Relaxed structures: RhTeBr

Sheets with different numbers of (100) layers were taken from layered RhTeBr, stacked as in the bulk. Indices refer to the conventional cell of the ordered crystal (C2/m). On the hexagonal axes of the simpler crystal in which Br and Te aren't told apart, (100) is of the type {0001}. Each sheet stands free in vacuum, and its atoms and in-plane lattice relaxed.

RhTeBr (C2/m), relaxed in rVV10 (our DFT code):
{"group": "C2/m", "cell": {"a": 13.301, "b": 3.825, "c": 6.948, "beta": 119.41}, "sites": [["Br", "4i", 0.1234, 0, 0.4547], ["Rh", "4i", 0.2491, 0, 0.247], ["Te", "4i", 0.134, 0.5, 0.9673]]}

RhTeBr (C2/m), relaxed in r2SCAN+D3(BJ)-ATM (our DFT code):
{"group": "C2/m", "cell": {"a": 13.543, "b": 3.734, "c": 6.806, "beta": 117.72}, "sites": [["Br", "4i", 0.1283, 0, 0.4611], ["Rh", "4i", 0.2491, 0, 0.2479], ["Te", "4i", 0.1397, 0.5, 0.9733]]}

A sheet of RhTeBr (C2/m), 1 layer, relaxed in HSE06+D3 (VASP):
6
Lattice="6.7196 0 0 0 3.7047 0 0 0 15.9336" pbc="T T F"
Br 4.426 0 6.5
Te 1.068 1.852 6.647
Rh 6.605 0 7.966
Rh 3.268 1.852 7.967
Te 2.086 0 9.286
Br 5.448 1.852 9.434

A sheet of RhTeBr (C2/m), 1 layer, relaxed in rVV10 (our DFT code):
6
Lattice="6.8524 0 0 0 3.7916 0 0 0 15.9336" pbc="T T F"
Br 4.517 0 6.459
Te 1.088 1.896 6.602
Rh 6.754 0 7.95
Rh 3.314 1.896 7.983
Te 2.128 0 9.331
Br 5.552 1.896 9.474

A sheet of RhTeBr (C2/m), 1 layer, relaxed in r2SCAN+D3(BJ) (our DFT code):
6
Lattice="6.7423 0 0 0 3.7185 0 0 0 15.9336" pbc="T T F"
Br 4.448 0 6.481
Te 1.073 1.859 6.632
Rh 6.642 0 7.954
Rh 3.265 1.859 7.979
Te 2.092 0 9.302
Br 5.459 1.859 9.453

A sheet of RhTeBr (C2/m), 1 layer, relaxed in r2SCAN+D3(BJ)-ATM (our DFT code):
6
Lattice="6.7489 0 0 0 3.7203 0 0 0 15.9336" pbc="T T F"
Br 4.453 0 6.482
Te 1.074 1.86 6.634
Rh 6.649 0 7.954
Rh 3.268 1.86 7.979
Te 2.094 0 9.3
Br 5.464 1.86 9.451

A sheet of RhTeBr (C2/m), 2 layers, relaxed in HSE06+D3 (VASP):
12
Lattice="6.7381 0 0 0 3.7103 0 0 0 21.7259" pbc="T T F"
Br 4.471 0 6.364
Te 1.108 1.855 6.514
Rh 6.662 0 7.829
Rh 3.311 1.855 7.832
Te 2.127 0 9.143
Br 5.495 1.855 9.271
Br 0.83 1.855 12.455
Te 4.198 0 12.583
Rh 6.402 0 13.897
Rh 3.015 1.855 13.894
Te 5.217 1.855 15.212
Br 1.854 0 15.362

A sheet of RhTeBr (C2/m), 2 layers, relaxed in rVV10 (our DFT code):
12
Lattice="6.8955 0 0 0 3.8061 0 0 0 21.7259" pbc="T T F"
Br 4.556 0 6.427
Te 1.107 1.903 6.576
Rh 6.811 0 7.92
Rh 3.342 1.903 7.949
Te 2.154 0 9.289
Br 5.587 1.903 9.405
Br 0.886 1.903 12.321
Te 4.319 0 12.437
Rh 6.558 0 13.806
Rh 3.131 1.903 13.777
Te 5.366 1.903 15.15
Br 1.917 0 15.299

A sheet of RhTeBr (C2/m), 2 layers, relaxed in r2SCAN+D3(BJ) (our DFT code):
12
Lattice="6.7692 0 0 0 3.7237 0 0 0 21.7259" pbc="T T F"
Br 4.485 0 6.388
Te 1.098 1.862 6.544
Rh 6.69 0 7.864
Rh 3.295 1.862 7.888
Te 2.119 0 9.203
Br 5.493 1.862 9.334
Br 0.861 1.862 12.392
Te 4.235 0 12.523
Rh 3.06 1.862 13.838
Rh 6.434 0 13.862
Te 5.256 1.862 15.181
Br 1.87 0 15.338

A sheet of RhTeBr (C2/m), 2 layers, relaxed in r2SCAN+D3(BJ)-ATM (our DFT code):
12
Lattice="6.7744 0 0 0 3.7261 0 0 0 21.7259" pbc="T T F"
Br 4.502 0 6.356
Te 1.112 1.863 6.511
Rh 6.708 0 7.83
Rh 3.31 1.863 7.854
Te 2.134 0 9.169
Br 5.511 1.863 9.303
Br 0.848 1.863 12.423
Te 4.225 0 12.557
Rh 6.425 0 13.896
Rh 3.049 1.863 13.872
Te 5.247 1.863 15.215
Br 1.857 0 15.37

A sheet of RhTeBr (C2/m), 3 layers, relaxed in HSE06+D3 (VASP):
18
Lattice="6.7448 0 0 0 3.7142 0 0 0 27.5182" pbc="T T F"
Br 4.475 0 6.27
Te 1.108 1.857 6.419
Rh 6.668 0 7.733
Rh 3.313 1.857 7.734
Te 2.13 0 9.043
Br 5.501 1.857 9.169
Br 0.864 1.857 12.318
Te 4.238 0 12.449
Rh 6.443 0 13.76
Rh 3.054 1.857 13.758
Te 5.26 1.857 15.069
Br 1.889 0 15.2
Br 3.997 0 18.35
Te 0.623 1.857 18.475
Rh 6.185 0 19.784
Rh 2.829 1.857 19.786
Te 1.645 0 21.099
Br 5.022 1.857 21.248

A sheet of RhTeBr (C2/m), 3 layers, relaxed in rVV10 (our DFT code):
18
Lattice="6.9126 0 0 0 3.8122 0 0 0 27.5182" pbc="T T F"
Br 4.568 0 6.418
Te 1.109 1.906 6.566
Rh 6.829 0 7.907
Rh 3.348 1.906 7.934
Te 2.16 0 9.271
Br 5.6 1.906 9.386
Br 0.899 1.906 12.281
Te 4.34 0 12.406
Rh 3.151 1.906 13.746
Rh 6.583 0 13.772
Te 5.393 1.906 15.112
Br 1.922 0 15.237
Br 4.134 0 18.132
Te 0.661 1.906 18.247
Rh 6.386 0 19.584
Rh 2.905 1.906 19.611
Te 1.712 0 20.953
Br 5.166 1.906 21.1

A sheet of RhTeBr (C2/m), 3 layers, relaxed in r2SCAN+D3(BJ) (our DFT code):
18
Lattice="6.7783 0 0 0 3.726 0 0 0 27.5182" pbc="T T F"
Br 4.496 0 6.312
Te 1.104 1.863 6.468
Rh 6.704 0 7.786
Rh 3.303 1.863 7.809
Te 2.127 0 9.123
Br 5.505 1.863 9.253
Br 0.88 1.863 12.295
Te 4.261 0 12.433
Rh 3.083 1.863 13.747
Rh 6.461 0 13.771
Te 5.284 1.863 15.085
Br 1.886 0 15.223
Br 4.04 0 18.265
Te 0.639 1.863 18.395
Rh 6.242 0 19.709
Rh 2.841 1.863 19.732
Te 1.662 0 21.051
Br 5.049 1.863 21.206

A sheet of RhTeBr (C2/m), 3 layers, relaxed in r2SCAN+D3(BJ)-ATM (our DFT code):
18
Lattice="6.7837 0 0 0 3.7299 0 0 0 27.5182" pbc="T T F"
Br 4.517 0 6.269
Te 1.123 1.865 6.424
Rh 6.728 0 7.74
Rh 3.323 1.865 7.765
Te 2.147 0 9.077
Br 5.528 1.865 9.208
Br 0.881 1.865 12.295
Te 4.264 0 12.433
Rh 3.087 1.865 13.746
Rh 6.465 0 13.772
Te 5.288 1.865 15.085
Br 1.888 0 15.224
Br 4.024 0 18.31
Te 0.622 1.865 18.442
Rh 6.229 0 19.754
Rh 2.824 1.865 19.779
Te 1.645 0 21.095
Br 5.035 1.865 21.249
